Relaxed structures from a DFT study of a free-standing (110) film of 6 cation layers cut from tetragonal (P42/nmc) HfO2; indexed on a 3.6 × 3.6 × 5.2 Å cell, 1×2 cell, bare

They can include metastable forms, forms that only their symmetry keeps from distorting, and reference structures, such as a clean host or a free molecule. Many lattices were held, and may come from another functional. Learned potentials proposed many of the starting structures, and made any amorphous part.

A film (24 Hf and 48 O atoms), relaxed in r2SCAN+rVV10:
72
Lattice="5.0421 0 0 0 10.3141 0 0 0 29.4" pbc="T T F"
O 1.583 4.572 6.995
O 1.852 1.686 7.2
O 3.798 6.908 7.212
O 0.937 9.227 7.376
Hf 0.733 3.135 7.958
Hf 2.735 5.615 8.192
Hf 4.908 7.986 8.414
Hf 1.974 0.181 8.465
O 4.17 4.25 8.708
O 1.302 6.73 9.178
O 3.505 9.23 9.229
O 0.751 1.545 9.509
O 1.527 4.021 9.626
O 3.282 1.382 9.732
O 3.769 6.619 9.912
O 1.007 9.236 10.062
Hf 4.936 5.062 10.565
Hf 4.601 0.243 10.759
Hf 2.317 7.801 10.931
Hf 2.165 2.476 10.958
O 3.437 4.056 11.482
O 0.992 6.368 11.738
O 3.722 9.096 11.916
O 0.968 1.139 12.038
O 0.915 3.787 12.209
O 3.497 1.399 12.319
O 3.433 6.565 12.451
O 1.376 8.736 12.67
Hf 2.273 5.07 13.163
Hf 4.896 7.57 13.395
Hf 4.943 2.439 13.472
Hf 2.523 10.162 13.524
O 3.435 3.716 14.136
O 1.184 6.321 14.354
O 1.263 1.281 14.505
O 4.064 9.119 14.512
O 3.784 1.299 14.895
O 0.983 3.775 14.888
O 3.863 6.573 15.048
O 1.612 9.177 15.264
Hf 0.103 0.14 15.928
Hf 2.524 2.731 15.875
Hf 0.15 5.323 16.007
Hf 2.772 7.823 16.237
O 3.669 4.157 16.731
O 1.612 6.329 16.951
O 1.55 1.18 17.081
O 4.131 9.106 17.19
O 4.079 1.439 17.363
O 1.324 3.797 17.484
O 4.053 6.524 17.664
O 1.609 8.838 17.918
Hf 2.882 0.103 18.442
Hf 2.729 5.091 18.47
Hf 0.446 2.336 18.641
Hf 0.111 7.83 18.834
O 4.04 3.657 19.338
O 1.277 6.273 19.49
O 1.765 1.197 19.667
O 3.52 8.871 19.773
O 4.296 1.033 19.891
O 1.543 3.663 20.171
O 3.743 6.161 20.224
O 0.877 8.643 20.692
Hf 3.073 2.397 20.935
Hf 0.139 4.907 20.986
Hf 2.311 7.278 21.209
Hf 4.313 9.757 21.442
O 4.112 3.663 22.025
O 3.194 0.891 22.2
O 1.248 5.985 22.189
O 3.464 8.319 22.405

A film (24 Hf and 48 O atoms), relaxed in r2SCAN+rVV10:
72
Lattice="5.0421 0 0 0 10.3141 0 0 0 29.2" pbc="T T F"
O 3.752 4.618 6.993
O 3.752 9.775 6.993
O 1.269 2.007 7.087
O 1.269 7.164 7.087
Hf 4.982 3.362 7.888
Hf 4.982 8.519 7.888
Hf 2.482 0.733 7.969
Hf 2.482 5.89 7.969
O 3.934 1.879 8.807
O 1.36 4.441 8.778
O 3.934 7.036 8.807
O 1.36 9.598 8.778
O 4.077 4.26 9.656
O 4.077 9.417 9.656
O 1.595 1.592 9.833
O 1.595 6.749 9.833
Hf 3.106 2.74 10.589
Hf 3.106 7.897 10.589
Hf 0.482 0.137 10.699
Hf 0.482 5.294 10.699
O 1.816 4.012 11.437
O 1.816 9.169 11.437
O 4.001 1.26 11.686
O 4.001 6.417 11.686
O 4.267 3.805 12.201
O 4.267 8.962 12.201
O 1.357 1.115 12.49
O 1.357 6.272 12.49
Hf 2.823 4.961 13.118
Hf 2.823 10.118 13.119
Hf 0.085 2.361 13.432
Hf 0.085 7.518 13.432
O 1.556 3.682 14.031
O 1.556 8.839 14.031
O 3.613 1.277 14.372
O 3.613 6.434 14.372
O 3.955 3.883 14.828
O 3.955 9.04 14.828
O 0.97 1.478 15.169
O 0.97 6.635 15.169
Hf 2.441 2.799 15.768
Hf 2.441 7.956 15.768
Hf 4.745 0.199 16.081
Hf 4.745 5.356 16.081
O 1.169 4.045 16.71
O 1.169 9.202 16.71
O 3.302 1.355 17
O 3.302 6.512 17
O 3.567 3.9 17.514
O 3.567 9.057 17.514
O 0.71 1.148 17.762
O 0.71 6.305 17.762
Hf 2.044 5.023 18.501
Hf 2.044 10.18 18.501
Hf 4.462 2.419 18.611
Hf 4.462 7.576 18.611
O 0.929 3.569 19.367
O 0.929 8.726 19.367
O 3.49 0.9 19.545
O 3.49 6.057 19.545
O 1.163 0.722 20.421
O 3.631 3.282 20.392
O 1.163 5.879 20.421
O 3.631 8.439 20.392
Hf 0.04 4.43 21.23
Hf 0.04 9.587 21.23
Hf 2.583 1.801 21.312
Hf 2.583 6.958 21.312
O 1.254 3.156 22.112
O 1.254 8.313 22.112
O 3.813 0.545 22.207
O 3.813 5.702 22.207

A film (24 Hf and 48 O atoms), relaxed in r2SCAN+rVV10 with its symmetry held:
72
Lattice="5.0421 0 0 0 10.3141 0 0 0 28.7" pbc="T T F"
O 1.197 1.397 6.98
O 3.845 3.76 6.98
O 3.873 6.607 7.032
O 1.169 8.864 7.032
Hf 0 2.579 7.986
Hf 3.009 5.198 8.102
Hf 0 7.736 8.135
Hf 2.033 10.274 8.102
O 3.708 1.2 8.952
O 1.335 3.957 8.952
O 1.477 6.557 9.035
O 3.565 8.915 9.035
O 1.16 1.397 9.487
O 3.882 3.76 9.487
O 3.981 6.31 9.566
O 1.061 9.161 9.566
Hf 2.521 2.579 10.4
Hf 4.835 0.13 10.513
Hf 0.207 5.027 10.513
Hf 2.521 7.736 10.584
O 3.656 1.573 11.716
O 1.386 3.584 11.716
O 1.29 6.19 11.729
O 3.752 9.281 11.729
O 1.034 0.95 11.948
O 4.008 4.207 11.948
O 3.675 6.784 11.985
O 1.367 8.687 11.985
Hf 0 2.579 13.082
Hf 2.587 5.172 13.076
Hf 0 7.736 13.127
Hf 2.455 10.299 13.076
O 3.782 1.061 14.35
O 1.261 1.557 14.35
O 3.782 3.601 14.35
O 1.261 4.096 14.35
O 3.782 6.184 14.35
O 1.261 6.658 14.35
O 3.782 8.813 14.35
O 1.261 9.287 14.35
Hf 2.521 2.579 15.618
Hf 4.976 5.172 15.624
Hf 2.521 7.736 15.573
Hf 0.066 10.299 15.624
O 3.888 6.784 16.715
O 1.154 8.687 16.715
O 1.487 0.95 16.752
O 3.555 4.207 16.752
O 3.907 1.573 16.984
O 1.135 3.584 16.984
O 1.231 6.19 16.971
O 3.811 9.281 16.971
Hf 0 7.736 18.116
Hf 2.728 0.13 18.187
Hf 2.314 5.027 18.187
Hf 0 2.579 18.3
O 3.582 6.31 19.134
O 1.46 9.161 19.134
O 1.361 1.397 19.213
O 3.681 3.76 19.213
O 3.856 1.2 19.748
O 1.186 3.957 19.748
O 1.044 6.557 19.665
O 3.998 8.915 19.665
Hf 4.554 5.198 20.598
Hf 2.521 7.736 20.565
Hf 0.488 10.274 20.598
Hf 2.521 2.579 20.714
O 1.324 1.397 21.72
O 3.718 3.76 21.72
O 3.69 6.607 21.668
O 1.352 8.864 21.668

A film (24 Hf and 48 O atoms), relaxed in r2SCAN+rVV10:
72
Lattice="5.0421 0 0 0 10.3141 0 0 0 28.8" pbc="T T F"
O 3.902 3.872 6.976
O 3.986 6.71 7.011
O 1.27 1.561 7.109
O 1.135 9.105 7.11
Hf 0.016 2.728 8.047
Hf 3.075 5.33 8.086
Hf 0.054 7.849 8.137
Hf 2.015 0.116 8.246
O 1.637 6.751 8.819
O 3.623 1.407 8.996
O 1.412 4.012 8.962
O 3.61 9.091 9.071
O 3.931 3.937 9.494
O 4.08 6.461 9.569
O 1.059 1.421 9.666
O 1.105 9.162 9.77
Hf 2.451 2.815 10.392
Hf 4.656 0.133 10.46
Hf 2.524 7.663 10.546
Hf 4.984 5.088 10.846
O 1.694 5.907 11.416
O 3.313 1.361 11.675
O 0.996 3.407 11.751
O 3.772 9.088 11.772
O 3.574 3.918 11.904
O 4.067 6.484 12.025
O 0.67 0.652 12.179
O 1.488 8.363 12.204
Hf 4.709 2.374 13.022
Hf 2.32 10.143 13.035
Hf 2.532 5.147 13.226
Hf 4.89 7.865 13.296
O 3.465 1.119 14.342
O 1.145 6.653 14.318
O 3.776 3.684 14.357
O 3.663 6.29 14.414
O 0.931 1.722 14.489
O 1.29 4.233 14.538
O 3.582 8.943 14.475
O 1.045 9.319 14.475
Hf 4.92 0.239 15.597
Hf 2.428 7.634 15.618
Hf 2.352 2.774 15.655
Hf 4.938 5.271 15.759
O 4.11 7.106 16.627
O 3.33 4.452 16.665
O 1.276 1.171 16.846
O 1.666 8.882 16.944
O 3.728 1.703 16.951
O 1.341 6.312 17.017
O 0.933 3.73 17.096
O 4.324 9.571 17.366
Hf 2.582 0.05 18.015
Hf 2.25 4.988 18.336
Hf 0.13 7.806 18.258
Hf 0.057 2.338 18.371
O 3.725 6.266 19.047
O 3.7 3.687 19.129
O 1.48 1.228 19.303
O 1.664 9.038 19.313
O 1.193 6.386 19.721
O 4 1.1 19.786
O 1.221 3.752 19.802
O 4.25 8.695 19.968
Hf 4.644 5.03 20.549
Hf 2.648 2.41 20.738
Hf 2.669 7.602 20.684
Hf 0.642 10.119 20.748
O 3.904 3.572 21.681
O 3.771 6.35 21.7
O 1.506 1.262 21.824
O 1.54 8.723 21.822
